Relaxed structures: Li(110) on TiN(001) (rock salt structure)

The metal film is strained to fit the substrate, and the learned potential PET-MAD placed it. DFT then relaxed the substrate's upper half and the film's two nearest planes, with the rest of the film rigid.

The strained film alone (40 Li atoms), relaxed in r2SCAN+rVV10:
40
Lattice="-5.9753 0 0 -2.9876 -14.9382 0 0 0 26.6238" pbc="T T F"
Li -4.512 -4.495 13.55
Li -4.302 -13.45 13.801
Li -7.873 -10.496 13.835
Li -2.549 -7.457 13.819
Li -1.533 -4.463 13.793
Li -0.472 -1.517 13.831
Li -7.298 -13.512 13.903
Li -4.873 -10.433 13.858
Li -5.53 -7.428 13.881
Li -3.464 -1.549 13.884
Li -5.415 -14.817 16.118
Li -6.092 -11.877 16.106
Li -6.744 -8.948 16.097
Li -6.912 -5.969 16.111
Li -3.876 -5.903 16.091
Li -5.11 -3.149 16.093
Li -3.091 -12.036 16.16
Li -3.723 -8.984 16.17
Li -2.109 -2.902 16.155
Li -5.41 -0.127 16.2
Li -4.082 -14.341 18.634
Li -7.368 -12.848 18.634
Li -4.679 -11.354 18.634
Li -1.99 -9.86 18.634
Li -5.277 -8.366 18.634
Li -2.588 -6.872 18.634
Li -5.874 -5.379 18.634
Li -3.185 -3.885 18.634
Li -0.496 -2.391 18.634
Li -3.783 -0.897 18.634
Li -5.725 -13.595 21.09
Li -3.036 -12.101 21.09
Li -6.322 -10.607 21.09
Li -3.633 -9.113 21.09
Li -6.92 -7.619 21.09
Li -4.231 -6.125 21.09
Li -1.542 -4.632 21.09
Li -4.828 -3.138 21.09
Li -2.14 -1.644 21.09
Li -5.426 -0.15 21.09

The substrate's slab alone (40 N and 40 Ti atoms), relaxed in r2SCAN+rVV10:
80
Lattice="-5.9753 0 0 -2.9876 -14.9382 0 0 0 26.6238" pbc="T T F"
N -5.976 -11.951 5.5
N -2.988 -11.951 5.5
N -5.976 -8.963 5.5
N -2.988 -8.963 5.5
N -5.976 -5.976 5.5
N -2.988 -5.976 5.5
N -5.976 -2.988 5.5
N -2.988 -2.988 5.5
N -2.988 0 5.5
N 0 0 5.5
Ti -7.469 -13.445 5.66
Ti -4.482 -13.445 5.66
Ti -7.469 -10.457 5.66
Ti -4.482 -10.457 5.66
Ti -4.482 -7.47 5.66
Ti -1.494 -7.47 5.66
Ti -4.482 -4.482 5.66
Ti -1.494 -4.482 5.66
Ti -4.482 -1.494 5.66
Ti -1.494 -1.494 5.66
N -7.469 -13.444 7.657
N -4.481 -13.444 7.657
Ti -5.975 -11.95 7.657
Ti -2.988 -11.95 7.657
N -7.469 -10.457 7.657
N -4.481 -10.457 7.657
Ti -5.975 -8.963 7.657
Ti -2.988 -8.963 7.657
N -4.481 -7.469 7.657
N -1.494 -7.469 7.657
Ti -5.975 -5.975 7.657
Ti -2.988 -5.975 7.657
N -4.481 -4.481 7.657
N -1.494 -4.481 7.657
Ti -5.975 -2.988 7.657
Ti -2.988 -2.988 7.657
N -4.481 -1.494 7.657
N -1.494 -1.494 7.657
Ti -2.988 0 7.657
Ti 0 0 7.657
Ti -7.469 -13.444 9.752
Ti -4.481 -13.444 9.752
N -5.975 -11.95 9.786
N -2.987 -11.95 9.786
Ti -7.469 -10.457 9.752
Ti -4.481 -10.457 9.752
N -5.975 -8.963 9.786
N -2.987 -8.963 9.786
Ti -4.481 -7.469 9.752
Ti -1.494 -7.469 9.752
N -5.975 -5.975 9.786
N -2.987 -5.975 9.786
Ti -4.481 -4.481 9.752
Ti -1.494 -4.481 9.752
N -5.975 -2.988 9.786
N -2.987 -2.988 9.786
Ti -4.481 -1.494 9.752
Ti -1.494 -1.494 9.752
N -2.987 0 9.786
N 0 0 9.786
Ti -5.975 -11.95 11.773
Ti -2.987 -11.95 11.773
Ti -5.975 -8.963 11.773
Ti -2.987 -8.963 11.773
Ti -5.975 -5.975 11.773
Ti -2.987 -5.975 11.773
Ti -5.975 -2.987 11.773
Ti -2.987 -2.987 11.773
Ti -2.987 0 11.773
Ti 0 0 11.773
N -7.469 -13.444 11.929
N -4.481 -13.444 11.929
N -7.469 -10.457 11.929
N -4.481 -10.457 11.929
N -4.481 -7.469 11.929
N -1.493 -7.469 11.929
N -4.481 -4.481 11.929
N -1.493 -4.481 11.929
N -4.481 -1.494 11.929
N -1.493 -1.494 11.929

The strained film alone (40 Li atoms), relaxed in r2SCAN+rVV10:
40
Lattice="-5.9753 0 0 -2.9876 -14.9382 0 0 0 26.6238" pbc="T T F"
Li -3.809 -13.447 14.37
Li -7.095 -11.953 14.37
Li -4.406 -10.46 14.37
Li -7.693 -8.966 14.37
Li -5.004 -7.472 14.37
Li -2.315 -5.978 14.37
Li -5.601 -4.484 14.37
Li -2.913 -2.99 14.37
Li -6.199 -1.497 14.37
Li -3.51 -0.003 14.37
Li -8.134 -14.199 16.713
Li -5.445 -12.705 16.713
Li -2.756 -11.211 16.713
Li -6.043 -9.718 16.713
Li -3.354 -8.224 16.713
Li -6.64 -6.73 16.713
Li -3.951 -5.236 16.713
Li -1.263 -3.742 16.713
Li -4.549 -2.249 16.713
Li -1.86 -0.755 16.713
Li -3.799 -13.451 19.139
Li -7.085 -11.957 19.139
Li -4.396 -10.464 19.139
Li -7.683 -8.97 19.139
Li -4.994 -7.476 19.139
Li -2.305 -5.982 19.139
Li -5.591 -4.488 19.139
Li -2.903 -2.995 19.139
Li -6.189 -1.501 19.139
Li -3.5 -0.007 19.139
Li -8.131 -14.198 21.595
Li -5.442 -12.704 21.595
Li -2.753 -11.21 21.595
Li -6.04 -9.717 21.595
Li -3.351 -8.223 21.595
Li -6.637 -6.729 21.595
Li -3.948 -5.235 21.595
Li -1.259 -3.741 21.595
Li -4.546 -2.248 21.595
Li -1.857 -0.754 21.595
